Relaxed surfaces of Tl2Cr3O12 (R-3)

Miller indices refer to the conventional cell with roughly a = 9.1 Å, c = 24.6 Å. A slab's termination, or an adsorbate's site, needn't be the most stable one. Unless it was free, the lattice is the bulk crystal's, which may come from another functional.

A (01-12) slab (12 Cr, 48 O and 8 Tl atoms), relaxed in r2SCAN+U with the first 36 atoms held:
68
Lattice="9.01 0 0 0 9.8095 0 0 0 27.7421" pbc="T T F"
Cr 1.906 1.143 9.298
Cr 2.599 6.063 9.333
O 8.134 3.999 9.916
O 3.952 5.453 10.025
O 2.682 2.336 10.106
O 4.709 9.053 10.207
O 1.508 9.76 10.356
O 1.632 6.651 10.522
Tl 0 8.169 10.637
O 7.318 9.592 10.625
Tl 4.505 3.428 10.74
O 7.582 6.463 10.821
Cr 7.702 4.878 11.227
Cr 5.795 9.75 11.22
O 5.452 1.532 11.392
O 6.236 4.371 11.756
O 8.826 4.671 12.406
O 3.326 3.863 12.568
O 5.684 9.014 12.679
O 0.184 8.206 12.84
O 2.774 8.507 13.49
O 3.558 1.536 13.855
Cr 3.215 3.127 14.027
Cr 1.308 7.999 14.019
O 1.428 6.414 14.425
Tl 4.505 9.449 14.506
O 1.692 3.286 14.621
Tl 0 4.709 14.609
O 7.378 6.227 14.725
O 7.502 3.117 14.891
O 4.301 3.825 15.04
O 6.328 0.732 15.14
O 5.058 7.424 15.221
O 0.876 8.878 15.33
Cr 7.104 1.925 15.948
Cr 6.411 6.814 15.914
O 7.878 8.06 6.004
O 4.769 2.667 6.332
O 7.362 2.789 6.839
O 8.218 5.674 7.048
Cr 7.75 7.263 7.341
Cr 5.86 2.257 7.378
O 5.908 0.575 7.511
Tl 8.916 3.836 7.904
O 6.151 7.302 7.874
Tl 4.585 8.792 8.041
O 2.908 0.513 8.157
O 3.02 7.266 8.276
O 0.617 1.818 8.517
O 1.813 4.874 8.505
O 8.76 7.969 8.451
O 5.519 2.949 8.836
O 3.493 0.126 16.411
O 8.394 1.252 16.729
O 7.198 8.002 16.741
O 0.248 4.908 16.796
O 5.99 5.612 16.971
O 6.102 2.555 17.089
Tl 4.426 4.085 17.206
Tl 0.094 9.042 17.342
O 2.859 5.573 17.37
O 3.105 2.496 17.746
Cr 3.152 0.812 17.872
Cr 1.26 5.614 17.904
O 0.794 7.203 18.196
O 1.649 0.28 18.406
O 4.24 0.395 18.918
O 1.132 4.818 19.242

A (01-12) slab with H2O added as an adsorbate (12 Cr, 2 H, 49 O and 8 Tl atoms), relaxed in r2SCAN+U with the first 19 atoms held:
71
Lattice="9.01 0 0 0 9.8095 0 0 0 27.7421" pbc="T T F"
O 7.878 8.06 6.002
O 4.769 2.667 6.33
O 7.362 2.789 6.837
O 8.218 5.674 7.047
Cr 7.75 7.263 7.339
Cr 5.86 2.257 7.376
O 5.908 0.575 7.509
Tl 8.916 3.836 7.902
O 6.151 7.302 7.872
Tl 4.585 8.792 8.039
O 2.908 0.513 8.155
O 3.02 7.266 8.274
O 8.76 7.969 8.449
O 0.617 1.818 8.515
O 1.813 4.874 8.503
O 5.519 2.949 8.834
Cr 1.906 1.143 9.296
Cr 2.599 6.063 9.331
O 8.134 3.999 9.914
O 3.948 5.435 10.001
O 2.682 2.311 10.132
O 4.722 9.054 10.273
O 1.415 9.795 10.339
O 1.643 6.646 10.517
Tl 8.955 8.14 10.59
Tl 4.51 3.398 10.723
O 7.305 9.619 10.715
O 7.53 6.429 10.844
Cr 7.683 4.85 11.25
Cr 5.784 9.745 11.312
O 5.423 1.512 11.5
O 6.222 4.323 11.762
O 3.317 3.897 12.515
O 8.769 4.666 12.47
O 0.159 8.096 12.746
O 5.677 8.993 12.779
O 2.753 8.412 13.445
O 3.475 1.497 13.67
Cr 3.213 3.09 13.943
Cr 1.273 7.933 13.941
O 1.38 6.37 14.422
Tl 4.426 9.471 14.509
O 1.727 3.292 14.596
Tl 8.983 4.676 14.7
O 7.597 3 14.98
O 4.372 3.664 14.958
O 7.403 6.297 14.996
O 0.784 8.877 15.184
O 6.185 0.787 15.355
O 5.128 7.577 15.455
Cr 7.064 1.927 16.112
Cr 6.44 6.91 16.164
O 3.276 0.05 16.303
O 8.323 1.218 16.898
O 0.221 4.81 16.897
O 2.824 5.577 16.963
O 7.245 8.059 17.041
O 6.152 2.697 17.24
Tl 4.422 4.07 17.157
O 5.94 5.712 17.177
Tl 0.183 9.036 17.288
O 3.004 2.453 17.544
Cr 3.094 0.804 17.767
Cr 1.383 5.596 17.785
O 0.932 7.171 18.089
O 1.659 0.241 18.457
O 4.294 0.46 18.716
O 1.591 4.852 19.175
O 4.309 4.512 19.478
H 3.344 4.619 19.634
H 4.699 5.382 19.636

A (01-12) slab with H2O added as an adsorbate (12 Cr, 2 H, 49 O and 8 Tl atoms), relaxed in r2SCAN+U with the first 19 atoms held:
71
Lattice="9.01 0 0 0 9.8095 0 0 0 27.7421" pbc="T T F"
O 7.878 8.06 6.002
O 4.769 2.667 6.33
O 7.362 2.789 6.837
O 8.218 5.674 7.047
Cr 7.75 7.263 7.339
Cr 5.86 2.257 7.376
O 5.908 0.575 7.509
Tl 8.916 3.836 7.902
O 6.151 7.302 7.872
Tl 4.585 8.792 8.039
O 2.908 0.513 8.155
O 3.02 7.266 8.274
O 8.76 7.969 8.449
O 0.617 1.818 8.515
O 1.813 4.874 8.503
O 5.519 2.949 8.834
Cr 1.906 1.143 9.296
Cr 2.599 6.063 9.331
O 8.134 3.999 9.914
O 3.947 5.434 10.001
O 2.682 2.31 10.132
O 4.722 9.054 10.273
O 1.416 9.795 10.339
O 1.644 6.646 10.517
Tl 8.956 8.14 10.591
Tl 4.512 3.397 10.723
O 7.305 9.618 10.716
O 7.533 6.429 10.846
Cr 7.684 4.851 11.25
Cr 5.784 9.744 11.312
O 5.424 1.511 11.502
O 6.222 4.324 11.762
O 3.311 3.897 12.508
O 8.771 4.665 12.469
O 0.166 8.107 12.748
O 5.678 8.992 12.778
O 2.76 8.421 13.446
O 3.485 1.508 13.684
Cr 3.215 3.101 13.943
Cr 1.281 7.938 13.941
O 1.388 6.372 14.412
Tl 4.432 9.475 14.512
O 1.73 3.301 14.6
Tl 8.987 4.684 14.699
O 4.373 3.694 14.947
O 7.604 3.007 14.982
O 7.409 6.3 14.99
O 0.792 8.875 15.191
O 6.188 0.794 15.346
O 5.135 7.575 15.452
Cr 7.064 1.932 16.109
Cr 6.447 6.911 16.16
O 3.298 0.032 16.321
O 8.317 1.219 16.898
O 0.221 4.832 16.898
O 2.823 5.594 16.968
O 7.25 8.063 17.036
Tl 4.422 4.085 17.147
O 6.148 2.702 17.233
O 5.949 5.713 17.173
Tl 0.185 9.039 17.293
O 2.99 2.462 17.494
Cr 3.092 0.822 17.762
Cr 1.384 5.608 17.792
O 0.936 7.18 18.11
O 1.653 0.264 18.452
O 4.283 0.515 18.734
O 1.595 4.851 19.175
O 4.266 4.413 19.476
H 3.298 4.537 19.601
H 4.685 5.248 19.717

A (01-12) slab with H2O added as an adsorbate (12 Cr, 2 H, 49 O and 8 Tl atoms), relaxed in r2SCAN+U with the first 19 atoms held:
71
Lattice="9.01 0 0 0 9.8095 0 0 0 27.7421" pbc="T T F"
O 7.878 8.06 6.002
O 4.769 2.667 6.33
O 7.362 2.789 6.837
O 8.218 5.674 7.047
Cr 7.75 7.263 7.339
Cr 5.86 2.257 7.376
O 5.908 0.575 7.509
Tl 8.916 3.836 7.902
O 6.151 7.302 7.872
Tl 4.585 8.792 8.039
O 2.908 0.513 8.155
O 3.02 7.266 8.274
O 8.76 7.969 8.449
O 0.617 1.818 8.515
O 1.813 4.874 8.503
O 5.519 2.949 8.834
Cr 1.906 1.143 9.296
Cr 2.599 6.063 9.331
O 8.134 3.999 9.914
O 3.948 5.435 9.998
O 2.684 2.31 10.129
O 4.724 9.089 10.263
O 1.419 9.796 10.343
O 1.647 6.647 10.523
Tl 8.971 8.14 10.613
Tl 4.514 3.397 10.721
O 7.321 9.616 10.689
O 7.541 6.439 10.838
Cr 7.683 4.859 11.241
Cr 5.806 9.759 11.295
O 5.47 1.531 11.496
O 6.22 4.343 11.758
O 8.782 4.664 12.447
O 3.293 3.896 12.495
O 0.148 8.132 12.799
O 5.7 8.995 12.753
O 3.386 1.424 13.483
O 2.742 8.387 13.484
Cr 3.145 2.997 13.863
Cr 1.26 7.921 13.992
O 1.36 6.339 14.423
O 1.661 3.201 14.517
Tl 4.415 9.48 14.459
Tl 8.951 4.664 14.658
O 7.531 2.991 14.885
O 4.311 3.465 14.928
O 7.263 6.211 14.862
O 6.209 0.725 15.306
O 0.809 8.812 15.283
O 5.03 7.558 15.415
Cr 7.085 1.895 16.023
Cr 6.348 6.831 16.063
O 3.287 0.428 16.172
O 8.4 1.221 16.735
O 0.154 4.754 16.83
O 7.211 7.938 16.914
Tl 4.417 3.97 17.075
O 2.809 5.389 17.113
O 5.861 5.622 17.083
O 6.19 2.63 17.205
Tl 0.11 8.999 17.403
Cr 3.238 0.743 17.79
Cr 1.283 5.492 17.814
O 3.275 2.402 18.03
O 0.9 7.093 18.057
O 1.801 0.143 18.4
O 4.479 0.066 18.503
H 6.695 9.459 18.873
O 1.266 4.751 19.192
O 7.611 9.599 19.167
H 7.677 0.736 19.34

A (01-12) slab (12 Cr, 48 O and 8 Tl atoms), relaxed in r2SCAN+U with the first 19 atoms held:
68
Lattice="9.01 0 0 0 9.8095 0 0 0 27.7421" pbc="T T F"
O 7.878 8.06 6.002
O 4.769 2.667 6.33
O 7.362 2.789 6.837
O 8.218 5.674 7.047
Cr 7.75 7.263 7.339
Cr 5.86 2.257 7.376
O 5.908 0.575 7.509
Tl 8.916 3.836 7.902
O 6.151 7.302 7.872
Tl 4.585 8.792 8.039
O 2.908 0.513 8.155
O 3.02 7.266 8.274
O 8.76 7.969 8.449
O 0.617 1.818 8.515
O 1.813 4.874 8.503
O 5.519 2.949 8.834
Cr 1.906 1.143 9.296
Cr 2.599 6.063 9.331
O 8.134 3.999 9.914
O 3.951 5.438 9.994
O 2.681 2.31 10.131
O 4.731 9.065 10.271
O 1.418 9.795 10.34
O 1.647 6.644 10.522
Tl 8.965 8.137 10.598
Tl 4.508 3.4 10.718
O 7.32 9.613 10.712
O 7.539 6.429 10.85
Cr 7.682 4.849 11.25
Cr 5.799 9.754 11.306
O 5.456 1.527 11.481
O 6.216 4.332 11.758
O 3.283 3.919 12.482
O 8.763 4.654 12.473
O 0.178 8.095 12.762
O 5.686 9.014 12.777
O 3.441 1.479 13.536
O 2.772 8.403 13.452
Cr 3.17 3.055 13.877
Cr 1.296 7.913 13.951
O 1.418 6.34 14.399
O 1.687 3.239 14.542
Tl 4.42 9.501 14.495
Tl 8.979 4.686 14.694
O 4.333 3.583 14.915
O 7.598 3.001 15.03
O 7.384 6.318 14.952
O 0.817 8.825 15.221
O 6.174 0.799 15.359
O 5.113 7.609 15.463
Cr 7.046 1.925 16.142
Cr 6.428 6.908 16.139
O 3.225 0.335 16.189
O 8.281 1.192 16.94
O 0.231 4.822 16.863
O 7.246 8.03 17.035
Tl 4.405 4.073 17.077
O 2.866 5.546 17.142
O 5.935 5.677 17.116
O 6.113 2.704 17.26
Tl 0.175 9.007 17.32
Cr 3.12 0.843 17.761
O 3.085 2.517 17.809
Cr 1.338 5.568 17.857
O 0.904 7.153 18.149
O 1.691 0.235 18.415
O 4.34 0.311 18.585
O 1.364 4.802 19.218

A (01-12) slab with NH3 added as an adsorbate (12 Cr, 3 H, 1 N, 48 O and 8 Tl atoms), relaxed in r2SCAN+U with the first 19 atoms held:
72
Lattice="9.01 0 0 0 9.8095 0 0 0 27.7421" pbc="T T F"
O 7.878 8.06 6.002
O 4.769 2.667 6.33
O 7.362 2.789 6.837
O 8.218 5.674 7.047
Cr 7.75 7.263 7.339
Cr 5.86 2.257 7.376
O 5.908 0.575 7.509
Tl 8.916 3.836 7.902
O 6.151 7.302 7.872
Tl 4.585 8.792 8.039
O 2.908 0.513 8.155
O 3.02 7.266 8.274
O 8.76 7.969 8.449
O 0.617 1.818 8.515
O 1.813 4.874 8.503
O 5.519 2.949 8.834
Cr 1.906 1.143 9.296
Cr 2.599 6.063 9.331
O 8.134 3.999 9.914
O 3.947 5.433 10
O 2.686 2.31 10.125
O 4.727 9.099 10.26
O 1.42 9.796 10.347
O 1.647 6.649 10.522
Tl 8.975 8.143 10.618
Tl 4.521 3.396 10.723
O 7.325 9.618 10.697
O 7.546 6.444 10.834
Cr 7.688 4.863 11.239
Cr 5.808 9.761 11.298
O 5.474 1.533 11.508
O 6.227 4.347 11.761
O 8.798 4.67 12.435
O 3.289 3.864 12.495
O 5.693 8.988 12.75
O 0.145 8.131 12.817
O 3.346 1.382 13.476
O 2.738 8.327 13.501
Cr 3.125 2.96 13.858
Cr 1.245 7.918 14.018
O 1.645 3.193 14.511
O 1.285 6.351 14.493
Tl 4.412 9.461 14.461
Tl 8.907 4.623 14.649
O 7.539 2.906 14.834
O 7.121 6.029 14.794
O 4.296 3.407 14.925
O 6.226 0.652 15.333
O 0.831 8.865 15.297
O 4.986 7.517 15.385
Cr 7.093 1.853 16.014
Cr 6.294 6.749 16.01
O 3.325 0.441 16.181
O 8.404 1.213 16.755
O 0.085 4.723 16.826
O 7.249 7.823 16.771
Tl 4.398 3.927 17.067
O 2.746 5.307 17.105
O 5.789 5.611 17.111
O 6.197 2.627 17.17
Tl 0.147 8.96 17.375
Cr 3.303 0.706 17.809
Cr 1.23 5.423 17.816
O 3.322 2.362 18.096
O 0.871 7.026 18.092
O 1.891 0.069 18.416
O 4.561 0.024 18.493
H 6.789 9.477 18.823
O 1.209 4.667 19.19
N 7.753 9.43 19.159
H 8.01 0.52 19.552
H 7.82 8.717 19.877

A (01-12) slab with NH3 added as an adsorbate (12 Cr, 3 H, 1 N, 48 O and 8 Tl atoms), relaxed in r2SCAN+U with the first 19 atoms held:
72
Lattice="9.01 0 0 0 9.8095 0 0 0 27.7421" pbc="T T F"
O 7.878 8.06 6.002
O 4.769 2.667 6.33
O 7.362 2.789 6.837
O 8.218 5.674 7.047
Cr 7.75 7.263 7.339
Cr 5.86 2.257 7.376
O 5.908 0.575 7.509
Tl 8.916 3.836 7.902
O 6.151 7.302 7.872
Tl 4.585 8.792 8.039
O 2.908 0.513 8.155
O 3.02 7.266 8.274
O 8.76 7.969 8.449
O 0.617 1.818 8.515
O 1.813 4.874 8.503
O 5.519 2.949 8.834
Cr 1.906 1.143 9.296
Cr 2.599 6.063 9.331
O 8.134 3.999 9.914
O 3.942 5.428 10.009
O 2.683 2.312 10.127
O 4.715 9.051 10.27
O 1.417 9.796 10.342
O 1.639 6.651 10.513
Tl 8.951 8.151 10.599
Tl 4.522 3.387 10.718
O 7.295 9.618 10.735
O 7.541 6.435 10.854
Cr 7.686 4.852 11.249
Cr 5.768 9.736 11.326
O 5.396 1.503 11.531
O 6.221 4.329 11.761
O 3.289 3.846 12.496
O 8.775 4.661 12.462
O 0.22 8.184 12.763
O 5.65 8.973 12.776
O 2.821 8.471 13.444
O 3.534 1.561 13.864
Cr 1.343 7.975 13.941
Cr 3.209 3.158 13.979
O 1.444 6.395 14.359
O 1.709 3.35 14.593
Tl 4.461 9.473 14.578
Tl 8.992 4.738 14.693
O 4.337 3.902 14.934
O 7.471 6.368 14.92
O 7.616 3.054 14.998
O 6.301 0.757 15.186
O 0.899 8.879 15.233
O 5.131 7.5 15.391
Cr 7.063 1.914 16.048
Cr 6.467 6.899 16.103
O 3.621 9.675 16.584
O 8.293 1.225 16.899
O 0.214 4.918 16.892
O 2.8 5.701 17.044
O 7.208 8.083 17.001
O 2.865 2.4 17.142
O 6.031 2.59 17.119
Tl 4.358 4.129 17.104
O 6.029 5.662 17.084
Tl 0.143 9.033 17.287
Cr 3.076 0.895 17.767
Cr 1.348 5.663 17.845
O 0.866 7.217 18.226
O 1.621 0.312 18.386
O 4.113 0.997 18.962
O 1.531 4.84 19.19
N 4.333 3.931 19.376
H 4.42 2.93 19.561
H 3.421 4.265 19.69
H 5.084 4.446 19.817
